Relaxed crystal structures

BaGe2Te3 (R-3c), relaxed in r2SCAN+rVV10:
{"group": "R-3c", "cell": {"a": 8.195, "c": 21.361}, "sites": [["Ba", "6b", 0, 0, 0], ["Ge", "12c", 0, 0, 0.1743], ["Te", "18e", 0.2782, 0, 0.25]]}

K2Ge2Te3 (P213), relaxed in r2SCAN+rVV10:
{"group": "P2_13", "cell": {"a": 9.861}, "sites": [["K", "4a", 0.5387, 0.5387, 0.5387], ["K", "4a", 0.816, 0.816, 0.816], ["Ge", "4a", 0.3098, 0.3098, 0.3098], ["Ge", "4a", 0.1343, 0.1343, 0.1343], ["Te", "12b", 0.0344, 0.2971, 0.3477]]}

KTlGe2Te3 (P213), relaxed in r2SCAN+rVV10:
{"group": "P2_13", "cell": {"a": 9.717}, "sites": [["Tl", "4a", 0.5249, 0.5249, 0.5249], ["K", "4a", 0.8232, 0.8232, 0.8232], ["Ge", "4a", 0.3089, 0.3089, 0.3089], ["Ge", "4a", 0.1267, 0.1267, 0.1267], ["Te", "12b", 0.0279, 0.3079, 0.3324]]}

CsTlGe2Te3 (P213), relaxed in r2SCAN+rVV10:
{"group": "P2_13", "cell": {"a": 9.971}, "sites": [["Tl", "4a", 0.522, 0.522, 0.522], ["Cs", "4a", 0.8218, 0.8218, 0.8218], ["Ge", "4a", 0.3085, 0.3085, 0.3085], ["Ge", "4a", 0.133, 0.133, 0.133], ["Te", "12b", 0.0352, 0.3258, 0.3131]]}

CsTlGe2Te3 (P213), relaxed in r2SCANh:
{"group": "P2_13", "cell": {"a": 10.185}, "sites": [["Tl", "4a", 0.5281, 0.5281, 0.5281], ["Cs", "4a", 0.8254, 0.8254, 0.8254], ["Ge", "4a", 0.3021, 0.3021, 0.3021], ["Ge", "4a", 0.1332, 0.1332, 0.1332], ["Te", "12b", 0.0349, 0.3168, 0.3098]]}

RbTlGe2Te3 (P213), no spin, relaxed in r2SCAN+rVV10:
{"group": "P2_13", "cell": {"a": 9.903}, "sites": [["Rb", "4a", 0.5297, 0.5297, 0.5297], ["Tl", "4a", 0.8301, 0.8301, 0.8301], ["Ge", "4a", 0.3167, 0.3167, 0.3167], ["Ge", "4a", 0.1456, 0.1456, 0.1456], ["Te", "12b", 0.0416, 0.3121, 0.3506]]}

RbTlGe2Te3 (P213), relaxed in r2SCAN+rVV10:
{"group": "P2_13", "cell": {"a": 9.906}, "sites": [["Rb", "4a", 0.5295, 0.5295, 0.5295], ["Tl", "4a", 0.8305, 0.8305, 0.8305], ["Ge", "4a", 0.3168, 0.3168, 0.3168], ["Ge", "4a", 0.1459, 0.1459, 0.1459], ["Te", "12b", 0.0418, 0.3124, 0.3505]]}

Rb4Ge3SiTe6 (P21), relaxed in r2SCAN+rVV10:
{"group": "P2_1", "cell": {"a": 10.122, "b": 10.113, "c": 10.12, "beta": 89.32}, "sites": [["Rb", "2a", 0.5355, 0.54, 0.2833], ["Rb", "2a", 0.8075, 0.8154, 0.5546], ["Rb", "2a", 0.9683, 0.4729, 0.7837], ["Rb", "2a", 0.6953, 0.2032, 0.0579], ["Si", "2a", 0.1577, 0.1641, 0.9081], ["Ge", "2a", 0.3171, 0.325, 0.0669], ["Ge", "2a", 0.1867, 0.6943, 0.5636], ["Ge", "2a", 0.3539, 0.8607, 0.3956], ["Te", "2a", 0.0493, 0.3191, 0.1003], ["Te", "2a", 0.3496, 0.0565, 0.062], ["Te", "2a", 0.3128, 0.3571, 0.799], ["Te", "2a", 0.4545, 0.6984, 0.5973], ["Te", "2a", 0.1517, 0.962, 0.5589], ["Te", "2a", 0.1925, 0.6595, 0.2955]]}

Rb4Ge3SiTe6 (P21), no spin, relaxed in r2SCAN+rVV10:
{"group": "P2_1", "cell": {"a": 10.076, "b": 10.09, "c": 10.077, "beta": 90}, "sites": [["Rb", "2a", 0.5264, 0.54, 0.2758], ["Rb", "2a", 0.8053, 0.8255, 0.5611], ["Rb", "2a", 0.9732, 0.4868, 0.7783], ["Rb", "2a", 0.687, 0.2065, 0.0568], ["Ge", "2a", 0.1443, 0.161, 0.8947], ["Si", "2a", 0.3071, 0.3234, 0.0601], ["Ge", "2a", 0.1849, 0.7033, 0.5627], ["Ge", "2a", 0.3544, 0.8697, 0.3947], ["Te", "2a", 0.0453, 0.3281, 0.0945], ["Te", "2a", 0.3423, 0.0625, 0.0645], ["Te", "2a", 0.3144, 0.3591, 0.7984], ["Te", "2a", 0.4541, 0.7004, 0.5931], ["Te", "2a", 0.1557, 0.9725, 0.5621], ["Te", "2a", 0.1859, 0.6718, 0.2935]]}

CsTlGe2Te3 (P213), relaxed in r2SCAN+rVV10:
{"group": "P2_13", "cell": {"a": 10.197}, "sites": [["Cs", "4a", 0.5443, 0.5443, 0.5443], ["Tl", "4a", 0.8226, 0.8226, 0.8226], ["Ge", "4a", 0.328, 0.328, 0.328], ["Ge", "4a", 0.1662, 0.1662, 0.1662], ["Te", "12b", 0.0621, 0.3158, 0.3698]]}

Rb7TlGe7SiTe12 (R3), relaxed in r2SCAN+rVV10:
{"group": "R3", "cell": {"a": 14.194, "c": 17.44}, "sites": [["Rb", "3a", 0, 0, 0.529], ["Tl", "3a", 0, 0, 0.845], ["Si", "3a", 0, 0, 0.3108], ["Ge", "3a", 0, 0, 0.1466], ["Rb", "9b", 0.8102, 0.1306, 0.1612], ["Rb", "9b", 0.6266, 0.755, 0.0655], ["Ge", "9b", 0.9618, 0.4146, 0.2336], ["Ge", "9b", 0.0722, 0.6402, 0.2883], ["Te", "9b", 0.8117, 0.8896, 0.2366], ["Te", "9b", 0.7979, 0.822, 0.6674], ["Te", "9b", 0.9779, 0.8203, 0.9796], ["Te", "9b", 0.0826, 0.809, 0.4664]]}

Rb7TlGe7SiTe12 (P1), relaxed in r2SCAN+rVV10:
{"group": "P1", "cell": {"a": 10.013, "b": 10.025, "c": 10.022, "alpha": 89.84, "beta": 89.8, "gamma": 89.93}, "sites": [["Tl", "1a", 0.5266, 0.5277, 0.5266], ["Rb", "1a", 0.973, 0.4755, 0.0218], ["Rb", "1a", 0.4735, 0.0236, 0.9709], ["Rb", "1a", 0.0239, 0.973, 0.4739], ["Rb", "1a", 0.8142, 0.8095, 0.8146], ["Rb", "1a", 0.6887, 0.1873, 0.3124], ["Rb", "1a", 0.1854, 0.3185, 0.692], ["Rb", "1a", 0.3101, 0.6871, 0.1859], ["Ge", "1a", 0.3147, 0.313, 0.3143], ["Si", "1a", 0.1949, 0.6884, 0.8014], ["Ge", "1a", 0.682, 0.8075, 0.1936], ["Ge", "1a", 0.8042, 0.1921, 0.6802], ["Ge", "1a", 0.1437, 0.1435, 0.1442], ["Ge", "1a", 0.3615, 0.8579, 0.6365], ["Ge", "1a", 0.8563, 0.6371, 0.3617], ["Ge", "1a", 0.6358, 0.3602, 0.8558], ["Te", "1a", 0.0424, 0.3142, 0.3427], ["Te", "1a", 0.3427, 0.0409, 0.3131], ["Te", "1a", 0.3147, 0.3416, 0.0426], ["Te", "1a", 0.4592, 0.6815, 0.8321], ["Te", "1a", 0.1597, 0.9506, 0.8117], ["Te", "1a", 0.1927, 0.6588, 0.5383], ["Te", "1a", 0.9521, 0.8128, 0.1611], ["Te", "1a", 0.6564, 0.5366, 0.1945], ["Te", "1a", 0.682, 0.8322, 0.4655], ["Te", "1a", 0.533, 0.1945, 0.6561], ["Te", "1a", 0.8298, 0.4635, 0.6796], ["Te", "1a", 0.8115, 0.1599, 0.9504]]}
